Relaxed structures: Cmcm TiSi2(010) on P63/mcm Zr5Si3(10-10)

10 cells of TiSi2(010) on 3 of Zr5Si3(10-10), with [20-1] along [1-210]; the film is strained by +4.8% and +1.1% in the plane and −1.3% along its normal. The learned potential PET-MAD placed the film on the substrate, for up to three pairs of terminations. DFT then relaxed up to 6 Å on each side of the interface, with the rest of the substrate held and the rest of the film rigid, and the same atoms of each slab alone.

The interface (116 Si, 40 Ti and 60 Zr atoms), relaxed in r2SCAN+rVV10:
216
Lattice="0 7.9853 0 -16.6558 0 0 0 0 38.4" pbc="T T F"
Si -12.49 0.907 6.7
Si -6.938 0.907 6.7
Si -1.386 0.907 6.7
Zr -15.27 1.825 6.702
Zr -9.718 1.825 6.702
Zr -4.166 1.825 6.702
Zr -12.497 6.162 6.7
Zr -6.945 6.162 6.7
Zr -1.393 6.162 6.7
Si -15.273 7.08 6.697
Si -9.721 7.08 6.697
Si -4.169 7.08 6.697
Zr -12.492 2.984 8.356
Zr -6.94 2.984 8.356
Zr -1.388 2.984 8.356
Zr -15.268 5.001 8.355
Zr -9.716 5.001 8.355
Zr -4.164 5.001 8.355
Zr -13.88 0.001 8.97
Zr -11.103 0 8.973
Zr -8.328 0.001 8.97
Zr -5.551 0 8.973
Zr -2.776 0.001 8.97
Zr 0 0 8.973
Si -15.267 2.439 9.294
Si -9.715 2.439 9.294
Si -4.163 2.439 9.294
Si -12.492 5.546 9.294
Si -6.94 5.546 9.294
Si -1.388 5.546 9.294
Si -12.491 1.565 10.852
Si -6.939 1.565 10.852
Si -1.387 1.565 10.852
Si -15.266 6.419 10.85
Si -9.714 6.419 10.85
Si -4.162 6.419 10.85
Zr -13.88 3.994 11.224
Zr -11.103 3.993 11.225
Zr -8.328 3.994 11.224
Zr -5.551 3.993 11.225
Zr -2.776 3.994 11.224
Zr 0.001 3.993 11.225
Zr -15.268 1.014 11.778
Zr -9.716 1.014 11.778
Zr -4.164 1.014 11.778
Zr -12.492 6.972 11.778
Zr -6.94 6.972 11.778
Zr -1.388 6.972 11.778
Zr -12.492 2.027 13.534
Zr -6.94 2.027 13.534
Zr -1.388 2.027 13.534
Si -15.268 3.107 13.534
Si -9.716 3.107 13.534
Si -4.164 3.107 13.534
Si -12.492 4.878 13.534
Si -6.94 4.878 13.534
Si -1.388 4.878 13.534
Zr -15.268 5.958 13.534
Zr -9.716 5.958 13.534
Zr -4.164 5.958 13.534
Zr -15.263 0.897 15.186
Zr -9.729 0.991 15.224
Zr -12.479 6.994 15.224
Zr -6.945 7.088 15.186
Zr -4.134 1.057 15.296
Zr -1.419 6.928 15.296
Zr -13.885 3.909 15.847
Zr -0.004 3.918 15.775
Zr -11.104 3.993 15.822
Zr -2.776 3.993 15.817
Zr -8.323 4.076 15.847
Zr -5.548 4.068 15.775
Si -1.284 1.456 16.222
Si -4.268 6.529 16.222
Si -12.432 1.521 16.264
Si -7.003 1.606 16.279
Si -15.204 6.38 16.279
Si -9.776 6.465 16.264
Si -15.519 2.201 17.582
Si -9.697 2.372 17.627
Si -12.511 5.614 17.627
Si -6.688 5.785 17.582
Si -4.248 2.571 17.674
Si -1.304 5.414 17.674
Zr -2.776 0 18.297
Zr -13.876 0.062 18.287
Zr -8.332 7.924 18.286
Zr -11.104 0 18.37
Zr -5.521 0.293 18.405
Zr -0.031 7.692 18.404
Zr -1.587 2.773 18.591
Zr -12.52 3.052 18.642
Zr -6.905 3.292 18.588
Zr -15.303 4.694 18.588
Zr -9.687 4.933 18.642
Zr -3.965 5.212 18.591
Si -3.561 1.556 20.591
Si -14.48 2.443 20.565
Si -7.728 5.541 20.566
Si -1.992 6.428 20.591
Si -15.211 0.056 20.72
Si -9.425 0.833 20.695
Si -1.093 0.901 20.66
Si -11.852 1.51 20.692
Si -8.636 3.13 20.714
Si -0.17 3.38 20.729
Si -11.104 3.992 20.75
Si -5.382 4.604 20.729
Si -13.572 4.854 20.715
Si -10.357 6.474 20.692
Si -4.459 7.083 20.659
Si -12.783 7.151 20.695
Si -6.998 7.928 20.72
Si -6.047 2.185 20.794
Si -2.776 3.992 20.756
Si -16.161 5.8 20.795
Ti -2.776 0 22.643
Ti -12.765 3.197 22.645
Ti -9.442 4.788 22.645
Ti -11.104 -0.001 22.692
Ti -7.769 1.546 22.744
Ti -16.059 1.652 22.667
Ti -4.422 3.128 22.687
Ti -1.13 4.856 22.687
Ti -6.148 6.333 22.667
Ti -14.439 6.439 22.744
Si -1.923 2.404 23.24
Si -15.262 4.032 23.232
Si -6.946 3.953 23.232
Si -3.63 5.58 23.24
Si -13.604 0.825 23.25
Si -5.273 0.752 23.266
Si -10.264 2.393 23.268
Si -11.944 5.591 23.268
Si -8.604 7.159 23.25
Si -0.279 7.232 23.266
Si -15.269 0.019 24.834
Si -11.943 1.604 24.826
Si -3.601 1.587 24.803
Si -8.601 3.194 24.831
Si -0.27 3.203 24.808
Si -13.607 4.791 24.831
Si -5.282 4.782 24.809
Si -10.264 6.38 24.826
Si -1.951 6.397 24.803
Si -6.939 7.966 24.834
Ti -9.438 0.798 25.379
Ti -1.11 0.798 25.379
Ti -14.435 2.395 25.379
Ti -6.107 2.395 25.379
Ti -11.104 3.992 25.379
Ti -2.776 3.992 25.379
Ti -16.101 5.589 25.379
Ti -7.773 5.589 25.379
Ti -12.769 7.186 25.379
Ti -4.441 7.186 25.379
Si -11.106 0.002 27.34
Si -2.778 0.002 27.34
Si -16.103 1.599 27.34
Si -7.775 1.599 27.34
Si -12.772 3.196 27.34
Si -4.444 3.196 27.34
Si -9.441 4.793 27.34
Si -1.113 4.793 27.34
Si -14.437 6.39 27.34
Si -6.109 6.39 27.34
Si -13.607 0.799 27.363
Si -5.28 0.799 27.363
Si -10.276 2.397 27.363
Si -1.948 2.397 27.363
Si -15.273 3.994 27.363
Si -6.945 3.994 27.363
Si -11.942 5.591 27.363
Si -3.614 5.591 27.363
Si -8.611 7.188 27.363
Si -0.283 7.188 27.363
Ti -15.27 -0.001 29.306
Ti -6.942 -0.001 29.306
Ti -11.939 1.597 29.306
Ti -3.611 1.597 29.306
Ti -8.607 3.194 29.306
Ti -0.28 3.194 29.306
Ti -13.604 4.791 29.306
Ti -5.276 4.791 29.306
Ti -10.273 6.388 29.306
Ti -1.945 6.388 29.306
Si -9.438 0.8 29.904
Si -1.11 0.8 29.904
Si -14.434 2.397 29.904
Si -6.106 2.397 29.904
Si -11.103 3.994 29.904
Si -2.775 3.994 29.904
Si -16.1 5.591 29.904
Si -7.772 5.591 29.904
Si -12.769 7.188 29.904
Si -4.441 7.188 29.904
Si -11.1 0 31.606
Si -2.772 0 31.606
Si -16.096 1.597 31.606
Si -7.769 1.597 31.606
Si -12.765 3.194 31.606
Si -4.437 3.194 31.606
Si -9.434 4.791 31.606
Si -1.106 4.791 31.606
Si -14.431 6.388 31.606
Si -6.103 6.388 31.606
Ti -13.598 0.799 31.774
Ti -5.27 0.799 31.774
Ti -10.267 2.396 31.774
Ti -1.939 2.396 31.774
Ti -15.264 3.994 31.774
Ti -6.936 3.994 31.774
Ti -11.933 5.59 31.774
Ti -3.605 5.59 31.774
Ti -8.601 7.188 31.774
Ti -0.274 7.188 31.774

The strained slab of Cmcm TiSi2(010) alone (80 Si and 40 Ti atoms), relaxed in r2SCAN+rVV10:
120
Lattice="0 7.9853 0 -16.6558 0 0 0 0 25.6" pbc="T T F"
Si -15.275 0.008 7.169
Si -11.93 1.59 7.172
Si -3.614 1.603 7.166
Si -8.609 3.198 7.161
Si -0.276 3.192 7.173
Si -13.601 4.79 7.161
Si -5.276 4.793 7.174
Si -10.278 6.396 7.174
Si -1.939 6.385 7.165
Si -6.932 7.978 7.168
Si -9.447 0.797 7.258
Si -1.104 0.8 7.257
Si -14.441 2.395 7.258
Si -6.103 2.398 7.255
Si -11.102 3.994 7.254
Si -2.776 3.994 7.258
Si -16.102 5.59 7.255
Si -7.766 5.591 7.259
Si -12.761 7.19 7.259
Si -4.446 7.186 7.257
Ti -11.104 0.001 9.267
Ti -2.776 0.001 9.254
Ti -16.101 1.598 9.264
Ti -7.773 1.597 9.253
Ti -12.77 3.194 9.255
Ti -4.442 3.196 9.261
Ti -9.438 4.793 9.257
Ti -1.111 4.791 9.26
Ti -14.435 6.39 9.254
Ti -6.107 6.389 9.264
Si -13.602 0.799 9.734
Si -5.274 0.8 9.732
Si -10.271 2.397 9.732
Si -1.943 2.396 9.733
Si -15.268 3.994 9.732
Si -6.94 3.993 9.732
Si -11.936 5.59 9.732
Si -3.608 5.591 9.733
Si -8.605 7.188 9.734
Si -0.277 7.187 9.732
Si -15.267 0 11.339
Si -6.94 0.002 11.339
Si -11.937 1.599 11.34
Si -3.608 1.597 11.339
Si -8.605 3.195 11.338
Si -0.277 3.196 11.34
Si -13.602 4.792 11.338
Si -5.274 4.792 11.34
Si -10.27 6.388 11.34
Si -1.943 6.39 11.338
Ti -9.438 0.8 11.935
Ti -1.11 0.8 11.935
Ti -14.434 2.397 11.935
Ti -6.106 2.397 11.935
Ti -11.103 3.994 11.935
Ti -2.775 3.994 11.935
Ti -16.1 5.591 11.935
Ti -7.772 5.591 11.935
Ti -12.769 7.188 11.935
Ti -4.441 7.188 11.935
Si -11.106 0.003 13.896
Si -2.778 0.003 13.896
Si -13.607 0.801 13.919
Si -5.279 0.801 13.919
Si -16.102 1.6 13.896
Si -7.774 1.6 13.896
Si -10.276 2.398 13.919
Si -1.948 2.398 13.919
Si -12.771 3.197 13.896
Si -4.443 3.197 13.896
Si -15.272 3.995 13.919
Si -6.944 3.995 13.919
Si -9.44 4.794 13.896
Si -1.112 4.794 13.896
Si -11.941 5.592 13.919
Si -3.613 5.592 13.919
Si -14.437 6.391 13.896
Si -6.109 6.391 13.896
Si -8.61 7.189 13.919
Si -0.282 7.189 13.919
Ti -15.269 0.001 15.862
Ti -6.941 0.001 15.862
Ti -11.938 1.598 15.862
Ti -3.61 1.598 15.862
Ti -8.607 3.195 15.862
Ti -0.279 3.195 15.862
Ti -13.604 4.792 15.862
Ti -5.276 4.792 15.862
Ti -10.272 6.389 15.862
Ti -1.944 6.389 15.862
Si -9.437 0.802 16.459
Si -1.109 0.802 16.459
Si -14.434 2.399 16.459
Si -6.106 2.399 16.459
Si -11.103 3.996 16.459
Si -2.775 3.996 16.459
Si -16.099 5.593 16.459
Si -7.771 5.593 16.459
Si -12.768 7.19 16.459
Si -4.44 7.19 16.459
Si -11.099 0.002 18.162
Si -2.771 0.002 18.162
Si -16.096 1.599 18.162
Si -7.768 1.599 18.162
Si -12.765 3.196 18.162
Si -4.437 3.196 18.162
Si -9.434 4.793 18.162
Si -1.106 4.793 18.162
Si -14.43 6.39 18.162
Si -6.102 6.39 18.162
Ti -13.598 0.801 18.33
Ti -5.27 0.801 18.33
Ti -10.266 2.398 18.33
Ti -1.938 2.398 18.33
Ti -15.263 3.995 18.33
Ti -6.935 3.995 18.33
Ti -11.932 5.592 18.33
Ti -3.604 5.592 18.33
Ti -8.601 7.189 18.33
Ti -0.273 7.189 18.33

The interface (116 Si, 40 Ti and 60 Zr atoms), relaxed in r2SCAN+rVV10:
216
Lattice="0 7.9853 0 -16.6558 0 0 0 0 40.32" pbc="T T F"
Si -15.268 2.424 7.421
Si -9.716 2.424 7.421
Si -4.164 2.424 7.421
Si -12.492 5.566 7.426
Si -6.94 5.566 7.426
Si -1.388 5.566 7.426
Zr -16.651 0.004 7.779
Zr -13.887 0.005 7.782
Zr -11.1 0.004 7.779
Zr -8.335 0.005 7.782
Zr -5.548 0.004 7.779
Zr -2.783 0.005 7.782
Zr -12.492 2.988 8.264
Zr -6.94 2.988 8.264
Zr -1.388 2.988 8.264
Zr -15.273 5.007 8.258
Zr -9.721 5.007 8.258
Zr -4.17 5.007 8.258
Si -12.492 0.918 10.037
Si -6.94 0.918 10.037
Si -1.388 0.918 10.037
Si -15.269 7.067 10.037
Si -9.717 7.067 10.037
Si -4.166 7.067 10.037
Zr -15.269 1.976 10.096
Zr -9.717 1.976 10.096
Zr -4.165 1.976 10.096
Zr -12.494 6.011 10.098
Zr -6.942 6.011 10.098
Zr -1.39 6.011 10.098
Zr -12.495 2.982 11.812
Zr -6.944 2.982 11.812
Zr -1.391 2.982 11.812
Zr -15.269 5.004 11.812
Zr -9.717 5.004 11.812
Zr -4.165 5.004 11.812
Zr -13.88 0 12.362
Zr -11.104 0 12.362
Zr -8.328 0 12.362
Zr -5.552 0 12.362
Zr -2.776 0 12.362
Zr 0 0 12.362
Si -15.268 2.439 12.747
Si -9.716 2.439 12.747
Si -4.164 2.439 12.747
Si -12.492 5.546 12.747
Si -6.94 5.546 12.747
Si -1.388 5.546 12.747
Si -12.492 1.554 14.281
Si -6.94 1.554 14.281
Si -1.388 1.554 14.281
Si -15.268 6.432 14.281
Si -9.716 6.432 14.281
Si -4.164 6.432 14.281
Zr -13.88 3.993 14.667
Zr -11.104 3.993 14.667
Zr -8.328 3.993 14.667
Zr -5.552 3.993 14.667
Zr -2.776 3.993 14.667
Zr 0 3.993 14.667
Zr -15.252 0.983 15.162
Zr -9.707 1.012 15.229
Zr -4.179 1.018 15.214
Zr -12.501 6.974 15.23
Zr -6.956 7.002 15.162
Zr -1.373 6.968 15.214
Zr -1.391 1.884 16.938
Si -15.218 2.948 16.938
Si -4.134 3.134 16.93
Si -1.418 4.852 16.93
Si -6.99 5.037 16.938
Zr -4.162 6.102 16.938
Zr -12.44 1.963 16.984
Zr -6.915 2.087 16.972
Si -9.686 3.086 17.003
Si -12.521 4.901 17.003
Zr -15.293 5.899 16.972
Zr -9.768 6.023 16.984
Zr -15.287 0.721 18.706
Zr -6.921 7.266 18.706
Zr -9.668 1.05 18.882
Zr -4.003 1.226 18.862
Zr -1.55 6.761 18.861
Zr -12.54 6.937 18.882
Zr -0.046 3.645 19.099
Zr -5.507 4.342 19.099
Zr -2.776 3.994 19.223
Zr -13.946 3.922 19.262
Zr -11.104 3.994 19.254
Zr -8.262 4.065 19.262
Si -1.273 1.326 19.612
Si -6.449 1.936 19.648
Si -15.759 6.051 19.648
Si -4.279 6.661 19.612
Si -12.361 1.594 19.654
Si -9.847 6.394 19.654
Si -11.104 0.001 21.065
Si -2.776 0.001 21.1
Si -15.986 1.862 21.064
Si -4.456 2.951 21.119
Si -1.096 5.037 21.118
Si -6.222 6.126 21.064
Si -7.982 1.483 21.245
Si -14.227 6.506 21.245
Si -12.735 3.226 21.478
Si -9.473 4.763 21.478
Ti -5.351 0.62 21.791
Ti -0.201 7.369 21.791
Ti -13.566 0.852 21.897
Ti -10.308 2.369 21.873
Ti -1.917 2.47 21.867
Ti -6.888 3.799 21.928
Ti -15.321 4.189 21.927
Ti -3.636 5.519 21.867
Ti -11.901 5.62 21.873
Ti -8.642 7.137 21.897
Si -15.254 0.067 23.795
Si -9.463 0.779 23.831
Si -1.108 0.865 23.794
Si -11.933 1.598 23.837
Si -3.611 1.572 23.763
Si -6.085 2.307 23.835
Si -14.446 2.453 23.829
Si -8.603 3.159 23.832
Si -0.274 3.268 23.8
Si -2.776 3.994 23.818
Si -5.279 4.721 23.8
Si -13.605 4.83 23.832
Si -7.763 5.536 23.83
Si -16.123 5.682 23.835
Si -10.276 6.391 23.837
Si -1.942 6.417 23.763
Si -4.445 7.124 23.794
Si -12.745 7.21 23.831
Si -6.955 7.922 23.796
Si -11.104 3.994 23.853
Ti -11.104 0.002 25.825
Ti -2.776 0.002 25.776
Ti -16.103 1.619 25.798
Ti -7.775 1.577 25.8
Ti -12.767 3.201 25.809
Ti -4.436 3.175 25.796
Ti -9.442 4.789 25.809
Ti -1.117 4.815 25.796
Ti -14.434 6.413 25.8
Ti -6.106 6.371 25.798
Si -13.603 0.801 26.38
Si -5.275 0.801 26.38
Si -10.272 2.398 26.38
Si -1.944 2.398 26.38
Si -15.269 3.995 26.38
Si -6.941 3.995 26.38
Si -11.938 5.592 26.38
Si -3.61 5.592 26.38
Si -8.607 7.19 26.38
Si -0.279 7.19 26.38
Si -15.267 0 27.92
Si -6.939 0 27.92
Si -11.936 1.597 27.92
Si -3.608 1.597 27.92
Si -8.605 3.194 27.92
Si -0.277 3.194 27.92
Si -13.602 4.791 27.92
Si -5.274 4.791 27.92
Si -10.271 6.388 27.92
Si -1.943 6.388 27.92
Ti -9.438 0.798 28.48
Ti -1.11 0.798 28.48
Ti -14.435 2.395 28.48
Ti -6.107 2.395 28.48
Ti -11.104 3.992 28.48
Ti -2.776 3.992 28.48
Ti -16.1 5.589 28.48
Ti -7.772 5.589 28.48
Ti -12.769 7.186 28.48
Ti -4.441 7.186 28.48
Si -11.102 0.002 30.464
Si -2.774 0.002 30.464
Si -13.603 0.801 30.497
Si -5.275 0.801 30.497
Si -16.098 1.599 30.464
Si -7.771 1.599 30.464
Si -10.272 2.398 30.497
Si -1.944 2.398 30.497
Si -12.767 3.197 30.464
Si -4.439 3.197 30.464
Si -15.269 3.995 30.497
Si -6.941 3.995 30.497
Si -9.436 4.794 30.464
Si -1.108 4.794 30.464
Si -11.938 5.592 30.497
Si -3.61 5.592 30.497
Si -14.433 6.391 30.464
Si -6.105 6.391 30.464
Si -8.607 7.189 30.497
Si -0.279 7.189 30.497
Ti -11.939 1.592 32.439
Ti -3.611 1.592 32.439
Ti -8.608 3.189 32.439
Ti -0.28 3.189 32.439
Ti -13.605 4.786 32.439
Ti -5.277 4.786 32.439
Ti -10.274 6.383 32.439
Ti -1.946 6.383 32.439
Ti -15.27 7.98 32.439
Ti -6.942 7.98 32.439
Si -9.44 0.791 32.95
Si -1.112 0.791 32.95
Si -14.437 2.388 32.95
Si -6.109 2.388 32.95
Si -11.106 3.985 32.95
Si -2.778 3.985 32.95
Si -16.103 5.583 32.95
Si -7.775 5.583 32.95
Si -12.771 7.18 32.95
Si -4.444 7.18 32.95

The strained slab of Cmcm TiSi2(010) alone (80 Si and 40 Ti atoms), relaxed in r2SCAN+rVV10:
120
Lattice="0 7.9853 0 -16.6558 0 0 0 0 25.6" pbc="T T F"
Si -11.104 0.003 7.094
Si -2.776 0.003 7.094
Si -16.101 1.6 7.094
Si -7.773 1.6 7.094
Si -12.77 3.197 7.094
Si -4.441 3.197 7.094
Si -9.438 4.794 7.094
Si -1.111 4.794 7.094
Si -14.435 6.391 7.094
Si -6.108 6.391 7.094
Ti -13.602 0.801 7.515
Ti -5.275 0.801 7.515
Ti -10.271 2.399 7.515
Ti -1.943 2.398 7.515
Ti -15.268 3.996 7.515
Ti -6.94 3.995 7.515
Ti -11.937 5.593 7.515
Ti -3.609 5.593 7.515
Ti -8.606 7.19 7.515
Ti -0.278 7.19 7.515
Si -15.268 0.003 9.452
Si -6.941 0.003 9.452
Si -9.439 0.802 9.467
Si -1.111 0.802 9.468
Si -11.937 1.6 9.452
Si -3.609 1.6 9.452
Si -14.436 2.399 9.467
Si -6.108 2.399 9.468
Si -8.606 3.198 9.452
Si -0.278 3.197 9.452
Si -11.104 3.996 9.468
Si -2.777 3.996 9.467
Si -13.603 4.795 9.452
Si -5.275 4.795 9.452
Si -16.101 5.593 9.468
Si -7.773 5.593 9.467
Si -10.272 6.392 9.452
Si -1.944 6.392 9.451
Si -12.77 7.19 9.467
Si -4.442 7.19 9.468
Ti -11.104 0.003 11.447
Ti -2.777 0.003 11.447
Ti -16.101 1.6 11.447
Ti -7.773 1.6 11.447
Ti -12.77 3.197 11.447
Ti -4.442 3.197 11.447
Ti -9.439 4.794 11.447
Ti -1.111 4.795 11.447
Ti -14.436 6.391 11.447
Ti -6.108 6.392 11.447
Si -13.603 0.802 12.032
Si -5.275 0.802 12.032
Si -10.272 2.399 12.032
Si -1.944 2.399 12.032
Si -15.269 3.997 12.032
Si -6.941 3.997 12.032
Si -11.938 5.593 12.032
Si -3.61 5.593 12.032
Si -8.607 7.191 12.032
Si -0.279 7.191 12.032
Si -15.268 0.001 13.571
Si -6.94 0.001 13.571
Si -11.936 1.598 13.571
Si -3.608 1.598 13.571
Si -8.605 3.195 13.571
Si -0.277 3.195 13.571
Si -13.602 4.792 13.571
Si -5.274 4.792 13.571
Si -10.271 6.389 13.571
Si -1.943 6.389 13.571
Ti -9.438 0.799 14.132
Ti -1.11 0.799 14.132
Ti -14.435 2.396 14.132
Ti -6.107 2.396 14.132
Ti -11.104 3.993 14.132
Ti -2.776 3.993 14.132
Ti -16.1 5.59 14.132
Ti -7.772 5.59 14.132
Ti -12.769 7.187 14.132
Ti -4.441 7.187 14.132
Si -11.102 0.004 16.115
Si -2.774 0.004 16.115
Si -13.604 0.802 16.148
Si -5.276 0.802 16.148
Si -16.099 1.601 16.115
Si -7.771 1.601 16.115
Si -10.272 2.399 16.148
Si -1.944 2.399 16.148
Si -12.767 3.198 16.115
Si -4.439 3.198 16.115
Si -15.269 3.996 16.148
Si -6.941 3.996 16.148
Si -9.436 4.795 16.115
Si -1.108 4.795 16.115
Si -11.938 5.593 16.148
Si -3.61 5.593 16.148
Si -14.433 6.392 16.115
Si -6.105 6.392 16.115
Si -8.607 7.19 16.148
Si -0.279 7.19 16.148
Ti -11.939 1.593 18.091
Ti -3.611 1.593 18.091
Ti -8.608 3.19 18.091
Ti -0.28 3.19 18.091
Ti -13.605 4.787 18.091
Ti -5.277 4.787 18.091
Ti -10.274 6.384 18.091
Ti -1.946 6.384 18.091
Ti -15.27 7.981 18.091
Ti -6.943 7.981 18.091
Si -9.44 0.792 18.602
Si -1.112 0.792 18.602
Si -14.437 2.389 18.602
Si -6.109 2.389 18.602
Si -11.106 3.987 18.602
Si -2.778 3.987 18.602
Si -16.103 5.584 18.602
Si -7.775 5.584 18.602
Si -12.772 7.181 18.602
Si -4.444 7.181 18.602

The interface (116 Si, 40 Ti and 60 Zr atoms), relaxed in r2SCAN+rVV10:
216
Lattice="0 7.9853 0 -16.6558 0 0 0 0 40.32" pbc="T T F"
Si -12.49 0.907 7.414
Si -6.938 0.907 7.414
Si -1.386 0.907 7.414
Zr -15.27 1.825 7.416
Zr -9.718 1.825 7.416
Zr -4.166 1.825 7.416
Zr -12.497 6.162 7.415
Zr -6.945 6.162 7.415
Zr -1.393 6.162 7.415
Si -15.273 7.08 7.412
Si -9.721 7.08 7.412
Si -4.169 7.08 7.412
Zr -12.492 2.984 9.071
Zr -6.94 2.984 9.071
Zr -1.388 2.984 9.071
Zr -15.268 5.001 9.07
Zr -9.716 5.001 9.07
Zr -4.164 5.001 9.07
Zr -13.88 0.001 9.685
Zr -11.103 0 9.688
Zr -8.328 0.001 9.685
Zr -5.551 0 9.688
Zr -2.776 0.001 9.685
Zr 0 0 9.688
Si -15.267 2.439 10.009
Si -9.715 2.439 10.009
Si -4.163 2.439 10.009
Si -12.492 5.546 10.009
Si -6.94 5.546 10.009
Si -1.388 5.546 10.009
Si -12.491 1.565 11.566
Si -6.939 1.565 11.566
Si -1.387 1.565 11.566
Si -15.266 6.419 11.565
Si -9.714 6.419 11.565
Si -4.162 6.419 11.565
Zr -13.88 3.994 11.939
Zr -11.103 3.993 11.94
Zr -8.328 3.994 11.939
Zr -5.551 3.993 11.94
Zr -2.776 3.994 11.939
Zr 0.001 3.993 11.94
Zr -15.268 1.014 12.493
Zr -9.716 1.014 12.493
Zr -4.164 1.014 12.493
Zr -12.492 6.972 12.493
Zr -6.94 6.972 12.493
Zr -1.388 6.972 12.493
Zr -12.492 2.027 14.248
Zr -6.94 2.027 14.248
Zr -1.388 2.027 14.248
Si -15.268 3.107 14.248
Si -9.716 3.107 14.248
Si -4.164 3.107 14.248
Si -12.492 4.878 14.248
Si -6.94 4.878 14.248
Si -1.388 4.878 14.248
Zr -15.268 5.958 14.248
Zr -9.716 5.958 14.248
Zr -4.164 5.958 14.248
Zr -9.719 0.954 15.889
Zr -15.249 0.989 15.957
Zr -4.166 1.001 15.985
Zr -12.493 6.981 15.971
Zr -6.947 6.986 15.968
Zr -1.373 6.998 15.978
Zr -13.874 3.991 16.527
Zr -11.12 4.019 16.508
Zr -8.327 3.997 16.521
Zr -5.544 3.969 16.571
Zr -2.775 3.992 16.579
Zr 0.001 4.035 16.568
Si -12.47 1.528 16.93
Si -1.354 1.545 16.937
Si -9.721 6.443 16.925
Si -6.993 1.53 16.957
Si -15.2 6.46 16.963
Si -4.15 6.457 16.952
Si -9.716 2.367 18.197
Si -15.257 2.424 18.342
Si -6.942 5.539 18.403
Si -4.171 2.398 18.48
Si -12.561 5.578 18.466
Si -1.419 5.62 18.466
Zr -16.609 7.939 18.943
Zr -8.366 7.905 18.931
Zr -5.607 0.021 18.959
Zr -2.756 0.046 18.983
Zr -13.847 0.077 19.03
Zr -11.102 7.98 18.974
Zr -12.393 3.005 19.275
Zr -1.426 3.013 19.328
Zr -15.268 4.936 19.344
Zr -9.696 4.942 19.265
Zr -4.101 5.011 19.35
Zr -7.068 2.982 19.374
Si -9.693 1.889 20.505
Si -14.652 2.411 20.72
Si -7.598 5.893 20.793
Si -1.143 0.969 21.126
Si -4.286 7.226 21.142
Si -12.577 7.284 21.291
Si -11.053 4.084 21.394
Si -2.709 4.113 21.455
Si -16.022 5.702 21.73
Ti -3.614 1.771 21.787
Si -6.059 2.613 21.765
Ti -1.835 6.473 21.789
Ti -15.21 0.092 21.895
Ti -6.794 0.22 21.875
Ti -11.982 1.715 21.901
Ti -13.495 4.926 21.883
Ti -10.16 6.532 21.869
Ti -0.205 3.298 21.982
Ti -8.508 3.564 22.004
Ti -5.269 5.002 21.997
Si -11.019 0.174 23.798
Si -2.703 0.159 23.777
Si -13.581 0.937 23.819
Si -5.184 0.979 23.827
Si -7.73 1.813 23.845
Si -1.892 2.544 23.828
Si -10.205 2.584 23.819
Si -15.193 4.12 23.848
Si -11.858 5.725 23.805
Si -3.534 5.761 23.824
Si -0.224 7.327 23.818
Si -8.519 7.413 23.769
Si -16.037 1.719 23.854
Si -12.723 3.32 23.853
Si -4.361 3.364 23.861
Si -6.865 4.219 23.906
Si -1.068 4.943 23.86
Si -9.374 5.031 23.887
Si -14.347 6.516 23.855
Si -6.05 6.609 23.858
Ti -9.371 0.972 25.835
Ti -1.059 0.96 25.822
Ti -6.036 2.563 25.836
Ti -11.047 4.16 25.829
Ti -2.708 4.159 25.836
Ti -16.035 5.754 25.825
Ti -12.688 7.356 25.817
Ti -4.359 7.362 25.825
Ti -14.373 2.551 25.852
Ti -7.706 5.793 25.861
Si -15.201 0.171 26.409
Si -6.874 0.171 26.409
Si -11.87 1.768 26.409
Si -3.542 1.768 26.409
Si -8.539 3.365 26.409
Si -0.211 3.365 26.409
Si -13.536 4.962 26.409
Si -5.208 4.962 26.409
Si -10.205 6.559 26.409
Si -1.877 6.559 26.409
Si -13.534 0.967 27.948
Si -5.207 0.967 27.948
Si -10.203 2.564 27.948
Si -1.875 2.564 27.948
Si -15.2 4.161 27.948
Si -6.872 4.161 27.948
Si -11.869 5.758 27.948
Si -3.541 5.758 27.948
Si -8.538 7.355 27.948
Si -0.21 7.355 27.948
Ti -11.036 0.168 28.509
Ti -2.708 0.168 28.509
Ti -16.033 1.765 28.509
Ti -7.705 1.765 28.509
Ti -12.702 3.362 28.509
Ti -4.374 3.362 28.509
Ti -9.371 4.959 28.509
Ti -1.043 4.959 28.509
Ti -14.367 6.556 28.509
Ti -6.039 6.556 28.509
Si -15.202 0.171 30.526
Si -6.874 0.171 30.526
Si -9.369 0.969 30.492
Si -1.041 0.969 30.492
Si -11.871 1.768 30.526
Si -3.543 1.768 30.526
Si -14.365 2.566 30.492
Si -6.038 2.566 30.492
Si -8.539 3.365 30.526
Si -0.211 3.365 30.526
Si -11.034 4.163 30.492
Si -2.707 4.163 30.492
Si -13.536 4.962 30.526
Si -5.208 4.962 30.526
Si -16.031 5.76 30.492
Si -7.703 5.76 30.492
Si -10.205 6.559 30.526
Si -1.877 6.559 30.526
Si -12.7 7.358 30.492
Si -4.372 7.358 30.492
Ti -13.537 0.962 32.468
Ti -5.21 0.962 32.468
Ti -10.206 2.559 32.468
Ti -1.878 2.559 32.468
Ti -15.203 4.156 32.468
Ti -6.875 4.156 32.468
Ti -11.872 5.753 32.468
Ti -3.544 5.753 32.468
Ti -8.541 7.35 32.468
Ti -0.213 7.35 32.468
Si -11.039 0.161 32.979
Si -2.711 0.161 32.979
Si -16.035 1.758 32.979
Si -7.707 1.758 32.979
Si -12.704 3.355 32.979
Si -4.376 3.355 32.979
Si -9.373 4.952 32.979
Si -1.045 4.952 32.979
Si -14.37 6.549 32.979
Si -6.042 6.549 32.979
